Relaxed surfaces of RbKTePdO5 (P21/m)

Miller indices refer to the conventional cell with roughly a = 6.0 Å, b = 7.7 Å, c = 11.8 Å, beta = 97.0°. A slab's termination, or an adsorbate's site, needn't be the most stable one. Unless it was free, the lattice is the bulk crystal's, which may come from another functional.

A (001) slab (4 K, 20 O, 4 Pd, 4 Rb and 4 Te atoms), relaxed in r2SCAN:
36
Lattice="5.9962 0 0 0 7.6724 0 0 0 27.2342" pbc="T T F"
Rb 4.39 1.918 8.066
Rb 4.691 5.754 8.429
O 2.912 0.186 9.46
O 0 0.298 9.481
O 0 3.538 9.481
O 2.912 3.65 9.46
O 1.32 5.754 10.205
Te 1.452 3.841 10.711
Te 1.452 7.668 10.711
Pd 4.451 0.04 10.792
Pd 4.451 3.796 10.792
O 1.555 1.918 11.234
O 0.047 4.037 12.04
O 2.857 4.135 12.011
O 2.857 7.373 12.011
O 0.047 7.471 12.04
K 3.305 1.918 13.439
K 4.457 5.754 13.456
K 0.301 1.918 13.779
K 1.453 5.754 13.795
O 4.711 0.201 15.194
O 1.901 0.299 15.223
O 1.901 3.537 15.223
O 4.711 3.635 15.194
O 3.203 5.754 16
Pd 0.307 3.876 16.442
Pd 0.307 7.632 16.442
Te 3.306 0.005 16.523
Te 3.306 3.832 16.523
O 3.438 1.918 17.03
O 1.846 4.023 17.774
O 4.758 4.134 17.754
O 4.758 7.374 17.754
O 1.846 7.486 17.774
Rb 0.067 1.918 18.805
Rb 0.368 5.754 19.168

A (011) slab (8 K, 40 O, 8 Pd, 8 Rb and 8 Te atoms), relaxed in r2SCAN with the first 32 atoms held:
72
Lattice="5.9962 0 0 1.2382 14.1143 0 0 0 28.3586" pbc="T T F"
O 2.838 4.688 11.761
O 6.006 12.092 11.98
O 3.159 12.122 12.076
Rb 1.616 7.514 12.43
K 3.349 0.414 12.457
Pd 1.583 10.898 12.504
Te 4.583 10.899 12.526
Te 1.413 3.701 12.617
Pd 4.413 3.681 12.607
K 0.334 0.086 12.67
Rb 4.611 6.927 12.81
O 6 9.679 12.988
O 3.158 9.714 13.076
O 5.986 2.715 13.483
O 2.837 2.79 13.549
O 1.306 5.138 13.969
O 4.69 11.545 14.39
O 3.159 13.892 14.809
O 6.006 13.968 14.876
O 2.838 6.969 15.283
O 5.992 7.003 15.371
Rb 1.385 9.756 15.549
K 4.424 2.482 15.689
Te 4.583 12.981 15.742
Te 1.413 5.784 15.833
Pd 1.583 13.001 15.751
K 1.409 2.154 15.901
Pd 4.413 5.784 15.855
Rb 4.38 9.169 15.929
O 2.837 4.56 16.282
O 5.986 4.59 16.379
O 3.158 11.995 16.598
Rb 1.243 8.03 6.621
O 4.775 7.546 7.807
O 3.184 9.756 8.421
O 6.133 9.872 8.542
O 2.824 2.713 8.689
O 5.982 2.72 8.726
Pd 4.404 1.511 9.134
Te 4.653 8.753 9.221
Rb 4.398 5.194 9.308
K 5.517 12.257 9.275
Te 1.411 1.692 9.45
Pd 1.657 8.863 9.448
O 2.777 0.316 9.525
O 6.02 0.333 9.588
K 2.485 11.878 9.61
O 3.25 7.829 10.201
O 6.044 7.924 10.284
O 4.474 10.325 10.673
O 1.519 2.1 11.279
O 5.983 4.521 11.64
O 6.01 12.162 16.719
O 3.239 0.469 17.079
O 1.522 6.357 17.685
O 5.949 8.759 18.075
O 2.746 8.854 18.157
K 3.511 4.805 18.748
O 4.735 2.235 18.771
O 1.981 2.252 18.833
Te 3.347 0.876 18.909
Pd 4.339 7.82 18.911
K 0.479 4.426 19.084
Te 1.343 7.929 19.137
Rb 1.598 11.488 19.051
Pd 0.354 1.057 19.225
O 6.01 13.963 19.632
O 3.172 13.97 19.669
O 5.859 6.81 19.816
O 2.813 6.926 19.937
O 1.221 9.137 20.552
Rb 4.753 8.653 21.737

A (121) slab (16 K, 80 O, 16 Pd, 16 Rb and 16 Te atoms), relaxed in r2SCAN with the first 52 atoms held:
144
Lattice="13.881 0 0 -6.25 12.7913 0 0 0 28.2493" pbc="T T F"
O 7.615 1.027 11.98
Rb 8.731 3.977 12.019
K 1.372 4.162 12.158
O 0.588 1.413 12.254
O 4.49 7.207 12.268
Te 2.644 7.749 12.447
Te 5.769 1.351 12.451
O -2.537 7.578 12.562
O 0.793 8.294 12.617
Te 12.618 1.729 12.729
Te 9.493 8.122 12.733
O 3.918 1.667 12.926
O 7.647 8.665 12.912
K -3.116 11.71 13.022
O 10.772 2.053 13.2
Rb 3.406 11.895 13.161
Rb 6.57 5.735 13.337
O 6.118 3.016 13.355
O -0.919 3.404 13.625
K -0.533 6.057 13.579
O 2.261 6.313 13.771
O 2.993 9.084 13.792
Pd 4.197 3.403 13.966
Pd 1.072 9.779 13.992
O 9.147 6.703 14.063
O -4.044 9.452 14.089
O 6.115 0.471 14.186
O -0.825 10.514 14.16
Pd 11.065 3.772 14.283
Pd 7.94 10.187 14.257
O 13.001 0.862 14.479
O 6.019 10.882 14.458
O 2.3 3.771 14.624
K 1.914 1.118 14.67
Rb 8.692 1.44 14.912
O 9.144 4.159 14.894
O 4.49 5.122 15.05
Rb 5.606 8.071 15.089
K -1.753 8.256 15.227
O -2.537 5.508 15.323
O 1.365 11.301 15.338
Te 2.644 5.446 15.521
Te -0.481 11.844 15.517
O -5.662 11.672 15.632
O -2.332 12.389 15.687
Te 9.493 5.824 15.798
Te 6.368 12.217 15.802
O 0.793 5.762 15.995
O 4.522 12.76 15.981
K 0.009 3.013 16.091
Rb 6.531 3.198 16.23
O 7.647 6.148 16.269
K 3.14 3.723 7.065
Rb 9.573 4.398 7.525
O 1.802 1.656 7.634
O 5.391 2.719 7.887
Pd 0.153 2.377 7.982
O 12.038 2.915 8.274
O 2.205 8.704 8.268
O -1.747 5.725 8.44
Rb 5.885 12.333 8.595
K -1.229 12.737 8.732
Pd -3.02 7.239 8.894
O 9.318 8.669 8.939
O 4.533 10.057 8.979
O -2.555 10.519 9.032
K 0.678 6.831 9.072
O 0.372 3.92 9.222
O 7.667 3.459 9.288
Te 2.737 9.993 9.437
Te 5.829 3.591 9.452
O 4.005 4.356 9.459
Rb 6.757 7.764 9.578
Te -1.495 4.177 9.676
O 0.868 10.557 9.684
Te -4.21 10.339 9.786
O 7.784 10.781 9.951
Rb 9.771 1.636 10.115
O 10.536 4.507 10.131
K 2.588 1.929 10.234
O 2.952 11.819 10.171
O -4.071 12.146 10.533
O 6.09 5.157 10.59
O 5.367 2.204 10.663
Pd 4.21 5.776 10.837
Pd 1.094 12.157 10.821
O 12.375 2.665 10.955
O -1.046 5.457 11.053
O 2.3 6.46 11.078
Pd -5.932 12.492 11.134
Pd -2.918 6.145 11.218
O 2.998 9.224 11.161
K -1.016 9.668 11.313
O 9.087 6.847 11.377
O -3.843 9.604 11.488
O -0.83 12.5 11.515
Rb 5.64 10.07 11.727
O 12.263 0.1 11.76
O 2.999 7.075 16.49
Rb 3.372 9.896 16.522
O 9.842 7.466 16.734
O -1.026 10.362 16.762
O 6.175 0.328 16.872
K -3.853 10.298 16.936
Pd 4.299 1.03 17.031
Pd 1.063 7.474 17.115
O 6.014 10.743 17.088
O 12.962 0.715 17.171
O 2.426 1.718 17.196
O 2.887 4.51 17.295
Pd 11.052 1.399 17.413
Pd 7.918 7.809 17.428
O 9.895 4.971 17.586
O 9.172 2.018 17.659
O -0.798 7.82 17.717
K -1.207 5.246 18.016
O 4.726 2.668 18.118
Rb 5.491 5.539 18.134
O 6.06 8.147 18.079
O 1.228 9.185 18.298
Te -0.659 9.627 18.464
Te 2.876 2.998 18.573
O 8.144 9.41 18.566
Rb 2.255 12.202 18.671
O 11.257 2.819 18.79
Te 9.433 3.584 18.797
Te 6.275 9.973 18.812
O 1.009 3.255 19.027
O 7.595 3.716 18.961
K 0.703 0.344 19.177
O -2.314 9.447 19.217
O 4.479 9.909 19.27
O -0.306 11.297 19.311
Pd -1.849 12.727 19.356
K 10.241 7.229 19.517
Rb 3.127 7.633 19.654
O 3.128 1.45 19.809
O 3.224 4.26 19.975
O 6.807 11.262 19.981
Pd 1.228 4.798 20.268
O 9.87 4.455 20.363
O -0.421 5.519 20.615
Rb 5.689 2.777 20.725
K 12.122 3.452 21.185

A (010) slab (8 K, 40 O, 8 Pd, 8 Rb and 8 Te atoms), relaxed in r2SCAN with the first 30 atoms held:
72
Lattice="5.9962 0 0 1.2382 11.8468 0 0 0 31.2447" pbc="T T F"
O 6 1.771 13.431
O 4.075 7.53 13.414
O 3.158 1.752 13.524
O 1.228 7.503 13.512
Te 4.583 3.045 13.707
Pd 1.583 3.057 13.688
Te 2.652 8.801 13.702
Pd 5.652 8.79 13.721
O 6.006 4.344 13.897
O 4.076 10.095 13.884
O 3.159 4.317 13.994
O 1.234 10.076 13.977
Rb 1.385 0.443 15.622
O 4.69 2.574 15.622
K 1.572 5.738 15.622
K 4.587 6.129 15.622
O 2.756 8.29 15.622
Rb 5.618 11.59 15.622
O 3.159 4.317 17.25
O 6.006 4.344 17.348
O 1.234 10.076 17.268
O 4.076 10.095 17.36
Te 4.583 3.045 17.538
Te 2.652 8.801 17.543
Pd 5.652 8.79 17.524
Pd 1.583 3.057 17.557
O 3.158 1.752 17.721
O 1.228 7.503 17.733
O 6 1.771 17.813
O 4.075 7.53 17.83
Rb 1 0.69 7.884
K 4.854 5.423 7.885
O 4.896 2.652 7.985
O 1.221 9.923 9.246
O 4.004 9.926 9.286
Pd 5.61 8.685 9.527
O 3.249 4.23 9.584
Te 4.684 2.924 9.813
O 6.116 4.281 9.845
O 4.014 7.446 9.835
O 1.212 7.453 9.847
Te 2.609 8.766 9.906
Pd 1.684 2.99 9.967
O 3.234 1.66 10.098
O 6.111 1.696 10.288
Rb 5.887 11.422 11.463
K 2.54 5.494 11.686
K 5.57 6.028 11.741
O 2.558 9.312 11.696
O 4.467 3.514 11.828
Rb 1.669 0.304 11.903
Rb 5.762 11.34 19.339
O 2.577 9.269 19.406
O 4.477 3.605 19.549
K 2.659 5.883 19.527
K 5.662 6.222 19.515
Rb 1.525 0.241 19.797
O 1.232 7.541 21.108
O 4.059 7.559 21.095
Pd 5.643 8.821 21.27
Te 4.524 3.144 21.368
Te 2.653 8.863 21.446
O 1.187 10.159 21.437
O 4.119 10.162 21.419
O 5.894 1.814 21.543
O 3.154 1.81 21.558
Pd 1.524 3.047 21.747
O 3.105 4.312 21.936
O 5.942 4.323 21.911
K 1.625 6.256 23.303
O 2.617 8.629 23.277
Rb 5.66 11.321 23.32

A (010) slab (8 K, 40 O, 8 Pd, 8 Rb and 8 Te atoms), relaxed in r2SCAN with the first 32 atoms held:
72
Lattice="5.9962 0 0 1.2382 11.8468 0 0 0 31.7904" pbc="T T F"
O 3.158 1.752 12.239
O 6 1.771 12.332
O 1.228 7.503 12.252
O 4.075 7.53 12.349
Rb 1.616 0.256 13.977
O 4.478 3.557 13.977
K 2.648 5.717 13.977
K 5.662 6.109 13.977
O 2.544 9.272 13.977
Rb 5.849 11.404 13.977
O 6 1.771 15.622
O 4.075 7.53 15.605
O 3.158 1.752 15.715
O 1.228 7.503 15.702
Te 4.583 3.045 15.898
Pd 1.583 3.057 15.879
Te 2.652 8.801 15.893
Pd 5.652 8.79 15.912
O 6.006 4.344 16.088
O 4.076 10.095 16.075
O 3.159 4.317 16.185
O 1.234 10.076 16.168
Rb 1.385 0.443 17.813
O 4.69 2.574 17.813
K 1.572 5.738 17.813
K 4.587 6.129 17.813
O 2.756 8.29 17.813
Rb 5.618 11.59 17.813
O 3.159 4.317 19.441
O 6.006 4.344 19.539
O 1.234 10.076 19.459
O 4.076 10.095 19.551
O 3.146 1.898 7.82
O 5.991 1.921 7.752
Pd 1.573 3.162 8.09
Te 4.575 3.027 8.408
O 5.95 4.385 8.426
O 3.191 4.368 8.457
Rb 5.169 10.125 9.312
K 1.565 5.783 10.141
K 4.518 6.209 10.137
O 2.807 8.43 10.122
Rb 1.168 0.466 10.156
O 4.681 2.391 10.163
O 3.175 4.292 11.703
O 5.979 4.315 11.791
O 1.201 10.089 11.751
O 4.105 10.126 11.896
Pd 1.582 3.051 12.043
Te 2.659 8.804 11.97
Te 4.576 3.02 12.103
Pd 5.655 8.794 12.094
Pd 1.58 3.053 19.696
Te 2.659 8.827 19.687
Pd 5.653 8.795 19.748
Te 4.575 3.042 19.821
O 3.129 1.721 19.895
O 6.033 1.758 20.039
O 1.256 7.531 19.999
O 4.059 7.555 20.087
K 5.67 6.064 21.65
O 2.554 9.456 21.627
Rb 6.066 11.381 21.634
O 4.428 3.417 21.668
K 2.717 5.637 21.653
Rb 2.065 1.722 22.479
O 4.044 7.479 23.334
O 1.284 7.462 23.365
Te 2.659 8.82 23.382
Pd 5.661 8.685 23.7
O 1.243 9.925 24.039
O 4.089 9.948 23.97

A (21-2) slab (16 K, 80 O, 16 Pd, 16 Rb and 16 Te atoms), relaxed in r2SCAN with the first 62 atoms held:
144
Lattice="12.7666 0 0 2.2347 16.3224 0 0 0 27.1946" pbc="T T F"
O 0.593 2.38 11.513
O 4.918 6.348 11.475
Rb 4.364 12.315 11.58
O 6.111 14.643 11.573
O 6.101 0.122 11.713
O 1.786 10.501 11.674
O 7.298 2.518 11.845
Rb 2.599 4.244 11.828
O 8.497 10.633 12.001
K 10.682 12.477 12.025
Pd 12.754 6.377 12.131
Te 13.883 14.555 12.123
K 9.208 4.37 12.177
Pd 6.716 6.526 12.448
K 10.262 8.533 12.402
Te 7.822 14.671 12.456
K 8.788 0.426 12.554
O 10.974 2.271 12.578
O 12.173 10.385 12.734
Rb 4.105 8.659 12.751
O 4.918 2.403 12.905
O 13.37 12.781 12.866
Rb 2.34 0.588 12.999
O 2.828 14.583 13.007
O 1.786 6.556 13.105
O 6.111 10.524 13.066
O 7.345 12.896 13.181
Pd 12.754 2.801 13.428
O 8.497 6.664 13.44
Te 13.883 10.944 13.432
O 9.533 14.689 13.351
Pd 6.716 2.889 13.767
O 12.173 7.324 13.844
Te 7.822 11.069 13.762
O 13.209 15.349 13.754
O 1.594 9.117 14.014
O 2.828 11.489 14.128
O 7.153 15.457 14.09
Rb 4.364 5.102 14.195
O 6.111 7.43 14.188
O 1.786 3.288 14.289
O 8.336 9.231 14.329
Rb 4.834 13.353 14.443
O 9.533 11.628 14.461
O 8.497 3.42 14.616
K 10.682 5.264 14.641
Te 1.117 7.342 14.738
Pd 2.223 15.486 14.747
K 11.443 13.48 14.792
K 10.262 1.32 15.018
Te 7.822 7.458 15.072
Pd 8.951 15.636 15.063
K 11.023 9.536 15.169
O 13.209 11.38 15.194
O 12.173 3.172 15.349
Rb 4.105 1.447 15.367
O 13.37 5.569 15.481
O 7.153 11.512 15.521
O 2.828 7.37 15.622
Rb 4.575 9.698 15.615
O 6.111 3.311 15.682
O 4.021 15.665 15.72
Rb 2.865 12.946 8.004
O 6.439 5.527 8.315
O 5.231 11.719 8.431
O 5.829 15.216 8.365
O 10.054 5.57 8.523
Te 5.528 9.919 8.542
Rb 2.1 3.268 8.749
Pd 4.745 0.401 8.783
O 11.17 13.269 8.925
K 8.431 3.369 9.049
O 12.535 1.607 9.145
O 3.762 5.689 9.177
K 8.426 7.334 9.166
O 7.307 9.801 9.191
O 13.531 11.423 9.223
K 9.231 11.599 9.336
O 6.307 1.523 9.395
Te 11.599 5.312 9.526
K 10.422 15.731 9.57
Pd 12.813 13.136 9.721
Pd 6.908 14.28 9.668
Te 5.46 5.443 9.858
Rb 3.775 15.975 9.892
Rb 2.278 7.831 10.042
O 11.07 9.958 10.192
O 9.895 1.298 10.259
O 11.023 3.692 10.292
O 4.912 9.596 10.3
O 3.92 1.306 10.421
O 5.046 3.677 10.423
O 13.425 5.545 10.485
O 14.637 13.675 10.568
Te 11.615 1.773 10.742
Pd 12.752 10.461 10.698
O 7.218 5.597 10.791
O 8.497 13.835 10.854
O 11.033 6.338 11.045
Te 5.622 1.923 11.159
Pd 6.75 10.093 11.197
O 12.225 14.524 11.168
O 14.368 16.292 11.401
O 7.338 5.721 15.793
Te 1.083 3.767 16.036
O 9.481 7.489 16.026
Pd 2.189 11.92 15.997
O 10.673 15.675 16.149
O 13.209 8.177 16.34
O 12.253 0.093 16.404
Te 7.856 3.917 16.453
Pd 8.953 11.552 16.496
O 7.068 8.337 16.627
O 6.046 0.146 16.71
O 1.659 2.013 16.771
O 2.784 4.384 16.774
O 8.447 1.998 16.903
O 9.576 4.393 16.936
O 4.027 12.416 16.894
O 10.635 12.055 17.002
Rb 6.661 14.181 17.152
Te 1.244 0.247 17.337
Rb 5.164 6.038 17.303
Pd 2.031 7.733 17.526
Pd 8.892 8.877 17.474
K 11.283 6.282 17.625
Te 7.872 0.379 17.669
O 13.164 4.167 17.8
K 12.475 10.414 17.858
O 2.942 0.002 18.018
O 6.936 4.084 18.049
O 8.175 10.59 17.971
O 14.399 12.212 18.004
K 13.28 14.678 18.029
K 11.039 2.321 18.146
O 10.536 8.744 18.27
Rb 4.605 2.423 18.446
Pd 1.96 5.29 18.412
O 9.417 0.12 18.672
Te 3.411 12.094 18.652
O 3.11 6.797 18.829
O 3.708 10.294 18.764
O 0.265 0.163 18.879
Rb 6.074 9.067 19.191

A (21-1) slab (16 K, 80 O, 16 Pd, 16 Rb and 16 Te atoms), relaxed in r2SCAN with the first 55 atoms held:
144
Lattice="14.1685 0 0 5.3351 13.9064 0 0 0 27.0475" pbc="T T F"
O 15.451 13.709 11.621
O 15.086 8.304 11.695
Rb 8.418 11.504 11.683
O 5.291 1.496 11.795
Rb 12.25 4.18 11.782
Te 1.897 4.403 11.833
O 5.761 6.753 11.792
Pd 11.669 11.349 11.84
O 12.687 7.299 11.878
O 2.886 0.485 11.986
O 5.086 9.329 12.109
O 3.356 3.255 12.552
O 5.555 12.099 12.675
Pd 10.941 1.236 12.821
O 9.924 5.285 12.783
Te 6.544 8.182 12.828
O 2.68 5.831 12.869
Rb 10.36 8.404 12.879
O 17.319 11.088 12.865
Rb 14.192 1.081 12.977
O 7.525 4.28 12.966
O 12.495 12.782 13.04
Te 3.977 1.486 13.218
Pd 13.729 8.46 13.211
O 14.959 4.112 13.39
K 7.594 1.667 13.482
O 7.966 7.017 13.553
K 17.017 8.419 13.551
O 10.594 11.064 13.565
K 5.003 5.09 13.945
O 7.337 9.6 13.862
K 15.083 12.245 13.876
O 9.966 13.647 13.874
O 11.806 2.645 14.036
Te 8.619 5.272 14.209
Pd 18.371 12.204 14.216
Rb 12.573 5.677 14.45
O 5.437 7.882 14.387
O 5.072 2.477 14.461
Rb 7.572 12.26 14.548
O 9.916 0.926 14.558
O 2.673 1.473 14.644
Pd 15.824 5.522 14.606
O 14.781 9.576 14.562
Te 11.387 12.482 14.599
O 12.376 8.565 14.752
O 9.24 3.503 14.875
O 12.846 11.335 15.318
O 9.71 6.273 15.441
O 5.245 13.365 15.549
Te 10.699 2.355 15.594
Rb 14.515 2.577 15.645
O 7.306 5.261 15.631
Pd 6.263 9.316 15.587
Rb 9.513 9.16 15.744
O 8.395 3.635 7.25
K 14.485 13.153 7.188
O 13.336 10.937 7.621
K 5.706 4.092 7.671
K 15.705 9.826 8.276
Rb 8.461 10.906 8.303
Rb 14.651 4.725 8.353
O 12.178 0.605 8.579
O 6.983 8.702 8.585
O 9.389 1.288 8.837
Te 8.999 3.058 8.846
Te 12.16 10.298 8.941
O 5.536 6.186 9.019
O 4.675 2.137 9.091
O 15.347 7.353 9.125
Pd 5.328 9.55 9.116
O 8.586 13.36 9.217
O 15.699 12.5 9.259
O 12.73 6.406 9.367
Rb 0.62 0.282 9.458
Pd 2.929 2.728 9.713
O 10.106 4.234 9.769
Rb 10.169 7.166 9.775
O 13.458 9.166 9.765
Pd 6.57 7.395 9.958
O 7.654 3.181 10.124
O 17.756 10.129 10.069
O 5.959 11.165 10.14
O 12.613 11.751 10.108
Te 16.658 13.861 10.059
O 2.989 4.685 10.241
Pd 4.162 0.637 10.3
Te 13.99 7.294 10.395
K 3.378 7.306 10.512
O 10.809 10.056 10.65
K 7.552 0.28 10.672
O 1.214 2.923 10.781
O 18.106 12.859 10.803
K 5.486 4.195 11.016
O 11.887 1.521 11.108
O 14.655 5.508 11.076
K 14.99 10.903 11.193
O 7.664 8.539 11.325
Pd 8.813 4.277 11.459
Te 4.513 11.091 11.463
O 17.098 12.315 15.739
O 12.102 13.872 15.737
O 16.685 6.869 15.792
Pd 3.748 2.508 15.974
Te 13.448 9.536 15.988
O 10.144 12.149 16.044
K 17.064 9.71 16.239
O 14.838 5.265 16.274
O 12.107 1.236 16.387
K 7.022 2.56 16.639
O 11.4 3.817 16.642
O 14.121 7.823 16.599
K 14.615 13.299 16.8
K 5.033 6.36 16.852
O 7.166 10.711 16.897
Te 18.108 13.397 17.022
Pd 8.438 6.15 17.124
O 9.6 2.071 17.178
O 14.396 10.578 17.311
O 4.807 3.553 17.439
Te 15.544 6.742 17.433
O 5.383 8.807 17.386
O 12.066 9.413 17.354
Pd 11.35 12.948 17.463
O 2.39 2.538 17.551
Rb 7.858 13.632 17.588
Pd 9.675 4.048 17.69
Rb 12.033 6.433 17.776
O 4.5 11.37 17.877
O 14.042 0.282 18.102
O 2.948 5.434 18.157
O 9.349 7.356 18.17
O 16.476 8.145 18.182
O 7.941 4.655 18.259
Te 5.966 10.329 18.293
Pd 12.64 11.107 18.32
O 16.769 13.214 18.286
Te 3.37 3.71 18.644
O 12.923 13.041 18.682
O 14.497 6.161 18.813
O 10.805 11.679 18.859
K 16.17 10.699 19.148
Rb 11.928 1.926 19.159
Rb 10.261 9.258 19.661

A (011) slab (8 K, 40 O, 8 Pd, 8 Rb and 8 Te atoms), relaxed in r2SCAN with the first 30 atoms held:
72
Lattice="5.9962 0 0 1.2382 14.1143 0 0 0 28.1324" pbc="T T F"
O 2.838 2.798 11.95
O 5.992 2.833 12.038
Rb 1.385 5.585 12.216
Pd 1.583 8.831 12.418
Te 4.583 8.811 12.409
K 5.662 12.426 12.356
Te 1.413 1.613 12.5
Pd 4.413 1.614 12.522
Rb 4.38 4.998 12.596
K 2.648 12.098 12.568
O 2.837 0.39 12.949
O 5.986 0.42 13.046
O 3.158 7.824 13.265
O 6 7.89 13.333
O 4.478 10.284 13.743
O 1.518 2.228 14.39
O 5.992 4.621 14.8
O 2.838 4.688 14.867
O 6.006 12.092 15.087
O 3.159 12.122 15.183
Rb 1.616 7.514 15.537
K 3.349 0.414 15.564
Pd 1.583 10.898 15.611
Te 4.583 10.899 15.633
Te 1.413 3.701 15.724
Pd 4.413 3.681 15.714
K 0.334 0.086 15.777
Rb 4.611 6.927 15.917
O 6 9.679 16.095
O 3.158 9.714 16.183
K 4.878 12.639 6.778
O 2.627 12.331 7.879
O 2.857 0.541 8.431
O 5.934 0.549 8.444
Rb 1.509 2.974 8.504
O 3.208 7.795 8.473
O 6.052 7.79 8.452
Pd 1.633 6.584 8.888
Te 4.633 6.778 9.226
K 1.716 10.17 9.233
Te 2.619 13.609 9.245
O 6.007 5.4 9.324
O 3.248 5.411 9.35
Pd 5.63 13.707 9.395
Rb 4.52 2.686 9.661
O 1.206 12.728 10.25
O 4.048 12.778 10.26
O 1.335 1.049 10.634
O 4.689 7.229 11.039
O 3.156 9.639 11.437
O 6.011 9.71 11.495
O 5.982 2.801 16.637
O 2.84 2.873 16.696
O 1.308 5.283 17.094
O 4.661 11.463 17.499
O 3.186 13.848 17.872
O 6.028 13.899 17.883
Rb 1.476 9.826 18.471
Pd 1.604 12.92 18.738
O 2.749 7.101 18.782
O 5.985 7.112 18.808
K 4.28 2.342 18.9
Te 1.363 5.734 18.907
Te 4.616 13.017 18.887
Pd 4.364 5.927 19.245
Rb 4.487 9.538 19.629
O 2.788 4.717 19.66
O 5.94 4.722 19.681
O 3.139 11.971 19.701
O 6.059 11.963 19.688
O 3.37 0.181 20.253
K 2.356 13.987 21.355

A (21-1) slab (16 K, 80 O, 16 Pd, 16 Rb and 16 Te atoms), relaxed in r2SCAN with the first 52 atoms held:
144
Lattice="14.1685 0 0 5.3351 13.9064 0 0 0 26.522" pbc="T T F"
O 3.005 4.702 11.204
Pd 4.239 0.381 11.376
Te 13.991 7.313 11.382
K 3.439 7.494 11.647
O 10.804 9.939 11.555
K 7.527 0.339 11.716
O 15.273 2.984 11.73
O 17.98 12.844 11.717
O 12.016 1.521 12.026
K 5.593 4.166 12.04
O 14.644 5.567 12.039
K 15.016 10.917 12.109
O 7.651 8.472 12.201
Pd 8.882 4.125 12.38
Te 4.464 11.099 12.373
O 15.086 8.304 12.625
Rb 8.418 11.504 12.614
O 15.451 13.709 12.552
O 5.291 1.496 12.726
Rb 12.25 4.18 12.713
O 5.761 6.753 12.723
Te 1.897 4.403 12.764
O 12.687 7.299 12.808
Pd 11.669 11.349 12.771
O 2.886 0.485 12.916
O 5.086 9.329 13.04
O 3.356 3.255 13.482
O 5.555 12.099 13.606
O 9.924 5.285 13.714
Pd 10.941 1.236 13.751
O 2.68 5.831 13.799
Te 6.544 8.182 13.758
Rb 10.36 8.404 13.809
O 17.319 11.088 13.796
Rb 14.192 1.081 13.908
O 7.525 4.28 13.897
O 12.495 12.782 13.97
Te 3.977 1.486 14.149
Pd 13.729 8.46 14.142
O 14.959 4.112 14.321
K 7.594 1.667 14.413
O 7.966 7.017 14.483
K 17.017 8.419 14.482
O 10.594 11.064 14.496
O 7.337 9.6 14.792
K 15.083 12.245 14.806
O 9.966 13.647 14.805
K 5.003 5.09 14.875
O 11.806 2.645 14.967
Te 8.619 5.272 15.14
Pd 18.371 12.204 15.146
O 5.437 7.882 15.318
Rb 0.997 0.092 7.161
O 8.553 12.474 7.4
Rb 11.29 6.238 7.919
O 10.571 3.34 8.339
O 3.602 9.352 8.305
O 7.91 2.35 8.442
Te 7.177 5.99 8.376
O 5.171 11.847 8.381
O 2.255 4.803 8.461
K 3.616 6.86 8.467
O 12.964 10.816 8.573
Te 9.892 13.017 8.586
K 13.583 13.428 8.603
Pd 17.551 12.424 8.83
O 1.186 2.169 8.87
K 15.279 9.812 8.887
O 8.67 5.148 9.04
Pd 14.811 5.643 9.106
O 11.065 8.707 9.128
Rb 7.844 10.308 9.101
K 5.529 2.749 9.22
O 7.557 7.645 9.151
O 10.349 11.326 9.292
O 12.364 0.422 9.466
Te 9.226 3.028 9.543
Pd 4.611 10.343 9.479
Rb 12.846 3.08 9.665
O 5.842 5.697 9.687
Pd 1.974 3.494 9.888
Te 11.89 10.154 9.918
O 15.854 12.576 9.908
O 5.61 0.268 9.993
O 15.434 7.324 10.033
O 8.575 13.275 9.966
O 13.079 6.237 10.055
O 9.762 1.231 10.211
O 13.422 9.041 10.672
Rb 0.819 0.168 10.801
O 10.21 4.014 10.928
Te 11.207 0.122 11.002
O 7.865 3.128 11
Rb 10.058 6.97 10.99
Pd 6.693 7.175 11.002
O 5.786 11.126 10.999
O 17.553 10.069 11.138
O 12.628 11.622 11.093
O 9.982 0.963 15.429
O 5.057 2.515 15.383
O 2.655 1.459 15.523
Pd 15.917 5.409 15.52
Rb 12.552 5.614 15.532
O 14.745 9.457 15.522
Te 11.403 12.462 15.52
O 12.401 8.571 15.594
Rb 7.623 12.417 15.721
O 9.188 3.543 15.85
O 12.848 11.354 16.311
O 7.176 5.26 16.489
O 9.531 6.348 16.467
O 17.001 12.317 16.529
O 6.756 0.009 16.614
Te 10.72 2.431 16.604
Pd 6.467 9.091 16.634
O 5.202 13.216 16.556
O 16.769 6.888 16.835
Rb 9.764 9.505 16.857
Pd 3.831 2.241 17.043
Te 13.385 9.557 16.979
O 10.246 12.162 17.056
O 12.261 1.259 17.23
K 17.081 9.836 17.302
Rb 14.766 2.276 17.421
O 11.545 3.878 17.394
O 15.053 4.94 17.371
Pd 7.799 6.941 17.416
O 13.94 7.437 17.482
K 7.331 2.773 17.635
Pd 5.059 0.161 17.692
O 7.256 10.416 17.652
O 9.646 1.769 17.949
K 14.363 13.063 17.919
Te 18.053 13.474 17.936
O 3.271 0.738 18.141
K 4.826 5.725 18.055
Te 15.433 6.595 18.146
O 6.187 7.782 18.061
O 14.701 10.235 18.08
O 4.84 3.233 18.217
O 12.039 9.244 18.183
Rb 11.321 6.346 18.603
O 14.057 0.111 19.122
Rb 7.445 12.493 19.361
